Relaxed structures from a DFT study of these cases:
- tricarbonyl(trimethylenemethane)ruthenium adsorbed on a full inhibitor layer of butanethiol (bound by BuSH + OH* → C4H9S* + H2O; 3.0 per nm²) on hydroxylated monoclinic ZrO2(-111), with 4.5 bridging OH per nm²
- the reaction O-H* + Ru(tmm)(CO)3 → O-Ru(CO)3(tmm·H)* (Ru(tmm)(CO)3 = tricarbonyl(trimethylenemethane)ruthenium) at a full inhibitor layer of butanethiol (bound by BuSH + OH* → C4H9S* + H2O; 3.0 per nm²) on hydroxylated monoclinic ZrO2(-111), with 4.5 bridging OH per nm²
- the reaction [C4H9S]* + Ru(tmm)(CO)3 → [C4H9S]Ru(tmm)(CO)2* + CO (Ru(tmm)(CO)3 = tricarbonyl(trimethylenemethane)ruthenium) at a full inhibitor layer of butanethiol (bound by BuSH + OH* → C4H9S* + H2O; 3.0 per nm²) on hydroxylated monoclinic ZrO2(-111), with 4.5 bridging OH per nm²
- the reaction Ru(tmm)(CO)3 → Ru(tmm)(CO)2* + CO (Ru(tmm)(CO)3 = tricarbonyl(trimethylenemethane)ruthenium) at a full inhibitor layer of butanethiol (bound by BuSH + OH* → C4H9S* + H2O; 3.0 per nm²) on hydroxylated monoclinic ZrO2(-111), with 4.5 bridging OH per nm²
- tricarbonyl(trimethylenemethane)ruthenium adsorbed on a full inhibitor layer of butanethiol (bound by BuSH + OH* → C4H9S* + H2O; 3.0 per nm²), less one molecule per cell, on hydroxylated monoclinic ZrO2(-111), with 4.5 bridging OH per nm²
- the reaction [C4H9S]* + Ru(tmm)(CO)3 → [C4H9S]Ru(tmm)(CO)2* + CO (Ru(tmm)(CO)3 = tricarbonyl(trimethylenemethane)ruthenium) at a full inhibitor layer of butanethiol (bound by BuSH + OH* → C4H9S* + H2O; 3.0 per nm²), less one molecule per cell, on hydroxylated monoclinic ZrO2(-111), with 4.5 bridging OH per nm²
- the reaction O-H* + Ru(tmm)(CO)3 → O-Ru(CO)3(tmm·H)* (Ru(tmm)(CO)3 = tricarbonyl(trimethylenemethane)ruthenium) at a full inhibitor layer of butanethiol (bound by BuSH + OH* → C4H9S* + H2O; 3.0 per nm²), less one molecule per cell, on hydroxylated monoclinic ZrO2(-111), with 4.5 bridging OH per nm²
- the reaction Ru(tmm)(CO)3 → Ru(tmm)(CO)2* + CO (Ru(tmm)(CO)3 = tricarbonyl(trimethylenemethane)ruthenium) at a full inhibitor layer of butanethiol (bound by BuSH + OH* → C4H9S* + H2O; 3.0 per nm²), less one molecule per cell, on hydroxylated monoclinic ZrO2(-111), with 4.5 bridging OH per nm²

They can include metastable forms and reference structures, such as a clean host or a free molecule. Learned potentials proposed many of the starting structures, and made any amorphous part.

A slab (C19H42O78RuS3Zr36), relaxed in r2SCAN+rVV10 with the first 45 atoms held:
179
Lattice="11.9703 0 0 -4.9808 11.1149 0 0 0 30" pbc="T T F"
H 0.136 2.003 6.001
H 6.455 5.707 6.001
H 0.808 9.414 6
H 7.439 2.711 6.131
H 1.79 6.416 6.131
H -3.862 10.115 6.135
O -0.314 2.757 6.399
O 6.005 6.461 6.4
O 0.357 10.167 6.4
O 7.946 3.331 6.665
O 2.297 7.037 6.664
O -3.355 10.739 6.665
O 10.665 0.424 7.316
O 5.014 4.129 7.315
O -0.636 7.834 7.316
O 4.149 0.677 7.63
O 8.146 0.699 7.563
Zr 9.684 2.355 7.648
O -1.501 4.382 7.631
O 2.496 4.404 7.561
Zr 4.033 6.059 7.648
O -3.155 8.109 7.562
O 4.819 8.087 7.63
Zr -1.617 9.764 7.648
Zr 3.741 2.632 8.046
Zr -1.91 6.337 8.046
Zr 4.411 10.042 8.046
Zr 6.226 0.108 8.101
Zr 0.575 3.813 8.1
Zr 6.894 7.518 8.101
O 1.751 2.014 8.175
O 8.07 5.719 8.178
O 2.42 9.424 8.178
Zr 0.501 0.4 8.405
Zr 6.821 4.106 8.405
Zr 1.17 7.811 8.405
O 5.89 2.14 8.743
O 0.24 5.845 8.743
O 6.559 9.55 8.743
O -0.659 2.231 9.026
O 5.661 5.936 9.027
O 0.01 9.641 9.027
O 8.57 3.07 9.241
O 2.919 6.775 9.241
O -2.731 10.48 9.241
O 3.788 2.998 10.005
O -1.846 6.716 9.986
O 4.465 10.42 9.974
O 6.669 0.203 10.315
O 1.043 3.885 10.329
O 7.351 7.595 10.305
O 0.249 0.322 10.536
O 6.561 4.018 10.544
O 0.911 7.713 10.545
Zr 6.232 9.437 10.837
Zr 5.536 2.042 10.87
Zr -0.083 5.732 10.856
O -1.396 4.175 11.04
O 4.917 7.874 11.044
O 4.246 0.459 11.054
Zr -0.27 2.333 11.169
Zr 6.047 6.032 11.161
Zr 0.398 9.739 11.153
Zr 8.625 3.566 11.257
Zr 2.974 7.237 11.259
Zr -2.682 10.956 11.275
O 9.733 1.748 11.398
O 4.088 5.415 11.407
O -1.552 9.143 11.432
Zr 8.424 0.173 11.551
Zr 2.789 3.837 11.63
Zr -2.871 7.57 11.569
O 2.462 9.271 11.848
O 1.788 1.844 11.92
O 8.119 5.579 11.876
O 7.299 2.01 12.1
O 1.656 5.673 12.119
O -3.997 9.414 12.067
O -1.089 6.624 12.447
O 5.229 10.381 12.388
O 4.534 2.879 12.508
O -0.207 2.78 13.187
O 6.098 6.468 13.159
O 0.45 10.198 13.182
O 8.959 3.668 13.437
O 3.307 7.358 13.424
O -2.347 11.068 13.522
O 8.066 0.036 13.63
O -3.181 7.472 13.659
O 2.44 3.709 13.764
Zr 7.824 5.488 14.035
Zr 2.222 9.16 13.995
Zr 1.49 1.757 14.077
Zr 7.748 2.066 14.266
O 6.578 3.878 14.312
Zr 2.077 5.766 14.338
O 0.919 7.587 14.312
Zr 5.236 10.684 14.331
Zr -1.082 7.012 14.397
Zr -3.59 9.431 14.35
O 0.271 0.141 14.493
Zr 4.568 3.302 14.505
O 6.395 8.855 14.473
O 9.775 1.54 14.701
O 4.173 5.29 14.737
Zr 5.017 7.301 14.726
O 5.805 1.483 14.771
Zr -1.321 3.615 14.762
O 0.133 5.197 14.763
Zr -0.562 10.972 14.765
O -1.508 9.015 14.927
O -2.347 5.508 15.099
O 3.99 9.211 15.095
O 3.278 1.69 15.292
O 0.323 2.575 15.728
O 6.745 6.402 15.71
O 1.201 10.026 15.671
H 7.32 7.053 16.169
H 1.745 10.465 16.332
H 0.053 1.914 16.374
H 6.011 3.636 16.525
S 2.997 6.636 16.643
S 8.899 2.884 16.669
H 5.93 9.12 16.795
S -3.636 9.034 16.888
H 1.203 8.221 16.999
C 5.189 3.818 17.218
C -0.902 10.321 17.193
H 4.935 4.863 17.345
H 7.886 5.008 17.271
H 6.144 1.335 17.359
Ru 3.42 2.435 17.457
C 1.985 3.663 17.533
H -1.63 5.268 17.623
C 1.769 7.552 17.648
C 6.665 9.296 17.586
H 3.677 9.583 17.736
C 8.46 4.248 17.802
O 1.135 4.331 17.927
H 6.579 10.345 17.891
H 1.097 6.764 17.993
H 2.109 10.295 18.107
C 5.451 1.593 18.153
O -0.704 9.783 18.168
C 2.278 1.236 18.349
C 5.183 2.97 18.378
C 9.714 4.847 18.419
H 6.609 7.345 18.497
C 2.916 9.677 18.519
H 7.815 3.823 18.576
C 2.339 8.305 18.847
C 6.378 8.382 18.771
H -1.661 4.059 18.893
H 8.741 6.68 18.95
O 1.587 0.63 19.041
H 5.382 0.908 18.989
H 5.3 8.404 18.963
H -0.802 7.129 19.181
C 4.146 3.257 19.323
H 3.099 7.688 19.34
C -2.587 5.936 19.431
H 8.853 0.271 19.457
H 3.853 4.29 19.47
H 1.529 8.432 19.576
C 3.472 10.408 19.733
H -3.77 8.734 19.855
C -1.348 6.625 19.982
C 7.122 8.768 20.04
H 4.022 2.603 20.178
H 4.272 9.84 20.213
H 8.801 5.499 20.251
H 6.892 9.812 20.281
H -0.669 5.907 20.449
H 2.69 10.565 20.481
H -1.608 7.38 20.728
H 6.963 6.823 20.986
C 6.755 7.871 21.214
H 5.69 7.95 21.448
H 7.313 8.135 22.113

A slab (C18H42O77RuS3Zr36), relaxed in r2SCAN+rVV10 with the first 45 atoms held:
177
Lattice="11.9703 0 0 -4.9808 11.1149 0 0 0 30" pbc="T T F"
H 0.136 2.003 6.001
H 6.455 5.707 6.001
H 0.808 9.414 6
H 7.439 2.711 6.131
H 1.79 6.416 6.131
H -3.862 10.115 6.135
O -0.314 2.757 6.399
O 6.005 6.461 6.4
O 0.357 10.167 6.4
O 7.946 3.331 6.665
O 2.297 7.037 6.664
O -3.355 10.739 6.665
O 10.665 0.424 7.316
O 5.014 4.129 7.315
O -0.636 7.834 7.316
O 4.149 0.677 7.63
O 8.146 0.699 7.563
Zr 9.684 2.355 7.648
O -1.501 4.382 7.631
O 2.496 4.404 7.561
Zr 4.033 6.059 7.648
O -3.155 8.109 7.562
O 4.819 8.087 7.63
Zr -1.617 9.764 7.648
Zr 3.741 2.632 8.046
Zr -1.91 6.337 8.046
Zr 4.411 10.042 8.046
Zr 6.226 0.108 8.101
Zr 0.575 3.813 8.1
Zr 6.894 7.518 8.101
O 1.751 2.014 8.175
O 8.07 5.719 8.178
O 2.42 9.424 8.178
Zr 0.501 0.4 8.405
Zr 6.821 4.106 8.405
Zr 1.17 7.811 8.405
O 5.89 2.14 8.743
O 0.24 5.845 8.743
O 6.559 9.55 8.743
O -0.659 2.231 9.026
O 5.661 5.936 9.027
O 0.01 9.641 9.027
O 8.57 3.07 9.241
O 2.919 6.775 9.241
O -2.731 10.48 9.241
O 3.79 3.002 10.004
O -1.846 6.719 9.988
O 4.462 10.417 9.977
O 6.673 0.199 10.313
O 1.041 3.888 10.328
O 7.349 7.594 10.304
O 0.247 0.321 10.537
O 6.562 4.019 10.546
O 0.912 7.713 10.542
Zr 6.232 9.435 10.838
Zr 5.537 2.04 10.869
Zr -0.087 5.734 10.859
O 4.246 0.46 11.048
O -1.399 4.177 11.038
O 4.916 7.874 11.048
Zr 0.401 9.735 11.137
Zr -0.273 2.334 11.164
Zr 6.048 6.034 11.164
Zr 8.623 3.567 11.257
Zr 2.974 7.238 11.264
Zr -2.685 10.954 11.276
O 9.732 1.746 11.398
O 4.088 5.418 11.411
O -1.547 9.143 11.433
Zr 8.425 0.168 11.557
Zr 2.787 3.84 11.627
Zr -2.872 7.573 11.573
O 1.786 1.848 11.911
O 8.119 5.584 11.88
O 2.457 9.267 11.862
O 7.301 2.007 12.099
O 1.656 5.675 12.119
O -4 9.408 12.064
O 5.23 10.378 12.397
O 4.534 2.883 12.504
O -1.089 6.629 12.456
O -0.209 2.783 13.181
O 6.098 6.47 13.165
O 0.461 10.22 13.162
O 8.96 3.671 13.434
O 3.308 7.358 13.436
O -2.365 11.058 13.494
O 8.067 0.029 13.64
O -3.172 7.484 13.668
O 2.439 3.71 13.763
Zr 7.824 5.49 14.04
Zr 2.222 9.161 14.017
Zr 1.481 1.754 14.061
Zr 7.755 2.068 14.262
O 6.582 3.88 14.323
Zr 2.075 5.762 14.34
O 0.916 7.59 14.301
Zr 5.234 10.679 14.342
Zr -1.085 7.029 14.408
Zr -3.593 9.433 14.375
O 0.27 0.142 14.513
Zr 4.575 3.295 14.499
O 6.392 8.854 14.492
O 5.813 1.481 14.731
O 9.782 1.54 14.693
O 4.179 5.28 14.749
Zr 5.017 7.291 14.741
Zr -0.553 10.966 14.704
Zr -1.318 3.622 14.759
O 0.13 5.209 14.767
O -1.502 9.058 14.953
O -2.345 5.513 15.095
O 3.982 9.207 15.114
O 3.283 1.659 15.237
O 0.334 2.592 15.718
O 6.751 6.394 15.714
O 1.112 10.001 15.688
H 7.334 7.046 16.168
H 0.071 1.934 16.371
H 1.629 10.374 16.408
H 6.035 3.479 16.546
S 8.917 2.883 16.664
S 2.991 6.598 16.652
H 5.969 8.999 16.813
S -3.594 8.971 16.901
H 1.185 8.177 17.033
H 6.097 1.094 17.108
C 5.228 3.593 17.27
H 7.894 4.997 17.29
Ru 3.43 2.233 17.394
H 5.001 4.624 17.518
C 2.053 3.514 17.591
H -1.638 5.319 17.579
C 6.699 9.179 17.606
C 1.769 7.51 17.67
H 3.79 9.432 17.745
C 8.491 4.244 17.807
C 5.417 1.259 17.934
H 6.587 10.222 17.921
O 1.247 4.216 18.016
H 1.107 6.72 18.028
H 2.265 10.247 18.055
C 2.277 1 18.23
C 5.216 2.616 18.33
C 9.757 4.857 18.389
H 6.686 7.222 18.506
C 3.019 9.591 18.506
H 7.871 3.811 18.597
H 5.345 0.479 18.683
H -1.577 4.071 18.81
C 6.424 8.251 18.782
O 1.596 0.409 18.944
C 2.359 8.263 18.857
H 8.717 6.61 19.045
H 5.343 8.24 18.963
H -0.891 7.267 19.079
C 4.215 2.831 19.327
H 9.036 0.149 19.424
H 3.077 7.618 19.377
C -2.525 5.904 19.451
H 3.962 3.849 19.599
H 1.546 8.45 19.57
C 3.588 10.321 19.715
C -1.292 6.673 19.904
H -3.749 8.646 19.896
H 4.082 2.088 20.105
C 7.14 8.649 20.065
H -0.504 5.997 20.246
H 4.338 9.717 20.23
H 8.97 5.415 20.308
H 6.879 9.685 20.308
H 2.799 10.547 20.437
H -1.528 7.359 20.72
H 7.017 6.695 20.997
C 6.778 7.736 21.227
H 5.708 7.785 21.445
H 7.315 8.009 22.138

A slab (C12H36O75S3Zr36), relaxed in r2SCAN+rVV10 with the first 45 atoms held:
162
Lattice="11.9703 0 0 -4.9808 11.1149 0 0 0 27.5" pbc="T T F"
H 0.136 2.003 6.001
H 6.455 5.707 6.001
H 0.808 9.414 6
H 7.439 2.711 6.131
H 1.79 6.416 6.131
H -3.862 10.115 6.135
O -0.314 2.757 6.399
O 6.005 6.461 6.4
O 0.357 10.167 6.4
O 7.946 3.331 6.665
O 2.297 7.037 6.664
O -3.355 10.739 6.665
O 10.665 0.424 7.316
O 5.014 4.129 7.315
O -0.636 7.834 7.316
O 4.149 0.677 7.63
O 8.146 0.699 7.563
Zr 9.684 2.355 7.648
O -1.501 4.382 7.631
O 2.496 4.404 7.561
Zr 4.033 6.059 7.648
O -3.155 8.109 7.562
O 4.819 8.087 7.63
Zr -1.617 9.764 7.647
Zr 3.741 2.632 8.046
Zr -1.91 6.337 8.046
Zr 4.411 10.042 8.046
Zr 6.226 0.108 8.101
Zr 0.575 3.813 8.1
Zr 6.894 7.518 8.101
O 1.751 2.014 8.175
O 8.07 5.719 8.178
O 2.42 9.424 8.178
Zr 0.501 0.4 8.405
Zr 6.821 4.106 8.405
Zr 1.17 7.811 8.405
O 5.89 2.14 8.743
O 0.24 5.845 8.743
O 6.559 9.55 8.743
O -0.659 2.231 9.026
O 5.661 5.936 9.027
O 0.01 9.641 9.027
O 8.57 3.07 9.241
O 2.919 6.775 9.241
O -2.731 10.48 9.241
O 3.802 3.016 9.99
O -1.858 6.722 9.979
O 4.467 10.42 9.991
O 6.684 0.19 10.323
O 1.028 3.882 10.306
O 7.349 7.601 10.31
O 0.247 0.318 10.546
O 6.563 4.017 10.54
O 0.911 7.73 10.543
Zr -0.092 5.731 10.84
Zr 6.225 9.441 10.846
Zr 5.557 2.033 10.855
O 4.248 0.469 11.03
O -1.406 4.164 11.033
O 4.915 7.872 11.03
Zr 6.046 6.034 11.142
Zr -0.274 2.332 11.17
Zr 0.396 9.745 11.179
Zr 8.623 3.546 11.263
Zr 2.963 7.253 11.269
Zr -2.677 10.97 11.265
O 9.739 1.723 11.417
O 4.103 5.434 11.432
O -1.558 9.146 11.425
Zr 8.425 0.152 11.59
Zr 2.776 3.865 11.579
Zr -2.875 7.57 11.572
O 1.798 1.876 11.892
O 8.101 5.566 11.883
O 2.462 9.27 11.894
O 7.3 1.993 12.105
O 1.649 5.687 12.053
O -3.996 9.412 12.094
O -1.13 6.603 12.414
O 4.561 2.921 12.46
O 5.222 10.304 12.451
O -0.212 2.799 13.183
O 6.118 6.547 13.164
O 0.469 10.255 13.192
O 8.962 3.651 13.446
O -2.318 11.088 13.449
O 3.32 7.334 13.454
O 8.099 0.038 13.692
O 2.476 3.781 13.689
O -3.215 7.458 13.673
Zr 1.524 1.786 14.045
Zr 7.866 5.473 14.036
Zr 2.197 9.17 14.046
O 0.911 7.581 14.184
O 0.275 0.184 14.303
Zr 7.742 2.056 14.324
O 6.578 3.903 14.331
Zr 2.07 5.769 14.335
Zr -3.533 9.486 14.301
Zr 4.578 3.323 14.409
Zr -1.074 6.989 14.357
Zr 5.262 10.684 14.396
O 0.104 5.181 14.666
Zr 5.071 7.279 14.699
O -1.476 8.97 14.733
O 5.796 1.522 14.792
O 9.833 1.544 14.761
Zr -1.307 3.588 14.765
O 6.504 8.906 14.79
Zr -0.622 11.02 14.775
O 4.158 5.335 14.935
O 3.322 1.8 15.128
O -2.344 5.486 15.12
O 4.005 9.132 15.112
O 0.432 2.67 15.737
O 6.751 6.346 15.733
O 1.087 9.999 15.711
H 0.944 3.283 16.28
H 7.277 6.934 16.287
H 1.52 10.232 16.537
H 0.304 7.781 16.634
S 8.693 2.83 16.666
S -2.55 10.248 16.67
H 11.587 0.258 16.756
S 2.233 6.325 16.812
H 6.913 4.427 17.038
H -0.128 6.136 17.192
H 1.771 1.344 17.329
C 0.585 6.96 17.309
H 9.018 5.678 17.502
H 4.607 9.832 17.476
C 1.535 0.349 17.705
C 7.697 3.996 17.662
C 0.028 0.139 17.767
H 7.002 9.105 17.776
H -0.407 0.963 18.345
C 8.534 5.098 18.294
H 7.22 3.391 18.439
H 2.253 8.762 18.418
H 0.686 9.579 18.402
C 6.587 9.926 18.372
C 5.074 9.787 18.465
H 6.879 6.443 18.606
H 1.965 0.259 18.707
C 0.566 7.474 18.744
H 9.344 4.65 18.883
C 1.277 8.811 18.915
H 4.784 8.833 18.912
H -3 7.779 19.017
H -0.477 7.58 19.063
H 4.641 10.588 19.07
C 7.708 6.019 19.186
H 1.022 6.723 19.398
H 7.031 9.83 19.369
C 8.544 7.137 19.794
H 7.241 5.428 19.982
H -2.599 6.727 20.38
C 1.459 9.199 20.375
H 7.948 7.769 20.455
H 1.926 10.179 20.476
H 2.089 8.474 20.893
H 0.498 9.232 20.894

A slab (C18H42O77RuS3Zr36), relaxed in r2SCAN+rVV10 with the first 45 atoms held:
177
Lattice="11.9703 0 0 -4.9808 11.1149 0 0 0 30" pbc="T T F"
H 0.136 2.003 6.001
H 6.455 5.707 6.001
H 0.808 9.414 6
H 7.439 2.711 6.131
H 1.79 6.416 6.131
H -3.862 10.115 6.135
O -0.314 2.757 6.399
O 6.005 6.461 6.4
O 0.357 10.167 6.4
O 7.946 3.331 6.665
O 2.297 7.037 6.664
O -3.355 10.739 6.665
O 10.665 0.424 7.316
O 5.014 4.129 7.315
O -0.636 7.834 7.316
O 4.149 0.677 7.63
O 8.146 0.699 7.563
Zr 9.684 2.355 7.648
O -1.501 4.382 7.631
O 2.496 4.404 7.561
Zr 4.033 6.059 7.648
O -3.155 8.109 7.562
O 4.819 8.087 7.63
Zr -1.617 9.764 7.648
Zr 3.741 2.632 8.046
Zr -1.91 6.337 8.046
Zr 4.411 10.042 8.046
Zr 6.226 0.108 8.101
Zr 0.575 3.813 8.1
Zr 6.894 7.518 8.101
O 1.751 2.014 8.175
O 8.07 5.719 8.178
O 2.42 9.424 8.178
Zr 0.501 0.4 8.405
Zr 6.821 4.106 8.405
Zr 1.17 7.811 8.405
O 5.89 2.14 8.743
O 0.24 5.845 8.743
O 6.559 9.55 8.743
O -0.659 2.231 9.026
O 5.661 5.936 9.027
O 0.01 9.641 9.027
O 8.57 3.07 9.241
O 2.919 6.775 9.241
O -2.731 10.48 9.241
O 3.799 3.011 9.994
O -1.858 6.709 9.98
O 4.463 10.411 9.991
O 6.681 0.188 10.326
O 1.035 3.889 10.315
O 7.345 7.601 10.308
O 0.246 0.315 10.545
O 6.562 4.018 10.541
O 0.915 7.724 10.542
Zr -0.089 5.731 10.842
Zr 6.224 9.441 10.845
Zr 5.549 2.038 10.869
O 4.248 0.468 11.046
O -1.401 4.17 11.049
O 4.918 7.87 11.047
Zr -0.271 2.331 11.165
Zr 6.048 6.033 11.152
Zr 0.393 9.742 11.169
Zr 8.622 3.545 11.258
Zr 2.97 7.248 11.272
Zr -2.68 10.965 11.266
O 9.735 1.722 11.401
O 4.099 5.433 11.426
O -1.567 9.148 11.398
Zr 8.424 0.154 11.588
Zr 2.79 3.854 11.593
Zr -2.875 7.575 11.566
O 1.802 1.871 11.894
O 8.106 5.569 11.872
O 2.46 9.26 11.895
O 7.301 1.995 12.104
O 1.654 5.691 12.089
O -4.006 9.405 12.095
O -1.098 6.66 12.403
O 5.218 10.312 12.449
O 4.564 2.927 12.479
O -0.231 2.749 13.172
O 6.099 6.508 13.183
O 0.441 10.187 13.188
O 8.952 3.645 13.437
O -2.342 11.05 13.44
O 3.301 7.326 13.475
O 8.077 0.034 13.686
O 2.476 3.768 13.702
O -3.215 7.45 13.661
Zr 1.504 1.769 14.044
Zr 7.863 5.462 14.025
Zr 2.181 9.171 14.04
O 0.263 0.169 14.33
Zr 7.726 2.058 14.315
O 6.564 3.889 14.336
Zr 2.063 5.743 14.322
Zr -3.54 9.474 14.308
Zr -1.084 6.972 14.355
O 0.946 7.563 14.395
Zr 5.245 10.68 14.393
Zr 4.569 3.309 14.469
O 0.07 5.156 14.519
Zr -1.312 3.576 14.747
Zr 5.081 7.295 14.739
O 5.791 1.486 14.753
O 9.812 1.533 14.753
O 6.485 8.898 14.777
O -1.488 8.954 14.758
Zr -0.64 10.998 14.773
O 4.076 5.366 14.996
O 3.306 1.755 15.085
O -2.344 5.483 15.117
O 3.977 9.141 15.104
O 0.43 2.699 15.713
O 6.796 6.311 15.691
O 1.087 10.03 15.736
H 0.909 3.361 16.248
H 7.26 6.814 16.367
H 1.597 10.562 16.355
H 0.129 7.311 16.541
S 8.737 2.851 16.665
S -2.558 10.272 16.683
H 11.642 0.439 16.766
O 4.81 3.255 16.93
S 1.693 5.578 16.994
H 7.009 4.478 17.078
H -0.684 5.824 17.146
O 4.817 7.455 17.179
H 1.913 1.419 17.294
C 0.14 6.521 17.306
H 9.019 5.799 17.54
C 4.25 4.023 17.607
H 4.543 10.235 17.62
C 1.606 0.451 17.693
C 7.796 4.039 17.687
C 0.089 0.361 17.776
C 4.336 6.655 17.883
H 6.851 9.34 17.95
H 0.8 9.063 17.97
H -0.27 1.26 18.294
C 8.626 5.143 18.325
H 7.317 3.439 18.466
C 6.539 10.243 18.486
C -0.018 7.219 18.642
C 5.02 10.278 18.605
H 2.039 0.353 18.694
Ru 3.452 5.26 18.716
H -1.049 7.589 18.669
H 9.497 4.719 18.839
H 6.844 6.24 18.817
H 1.955 8.065 18.84
C 0.916 8.405 18.837
H 9.669 0.085 19.089
H -3.246 7.883 19.09
H 4.638 9.432 19.181
C 7.776 5.942 19.311
H 0.068 6.495 19.457
H 6.988 10.179 19.484
C 8.466 7.173 19.88
H 2.75 2.794 20.035
H 1.292 3.919 20.027
C 2.369 3.807 20.077
H 7.473 5.276 20.127
C 0.608 9.176 20.113
H -0.414 9.566 20.092
H 1.286 10.021 20.243
H -2.582 6.904 20.402
H 5.012 3.725 20.48
C 4.559 4.708 20.531
H 7.821 7.694 20.591
C 3.142 4.809 20.734
C 2.645 6.141 20.663
H 1.578 6.302 20.687
H 5.192 5.499 20.913
H 3.26 6.948 21.043
H 0.699 8.54 20.998
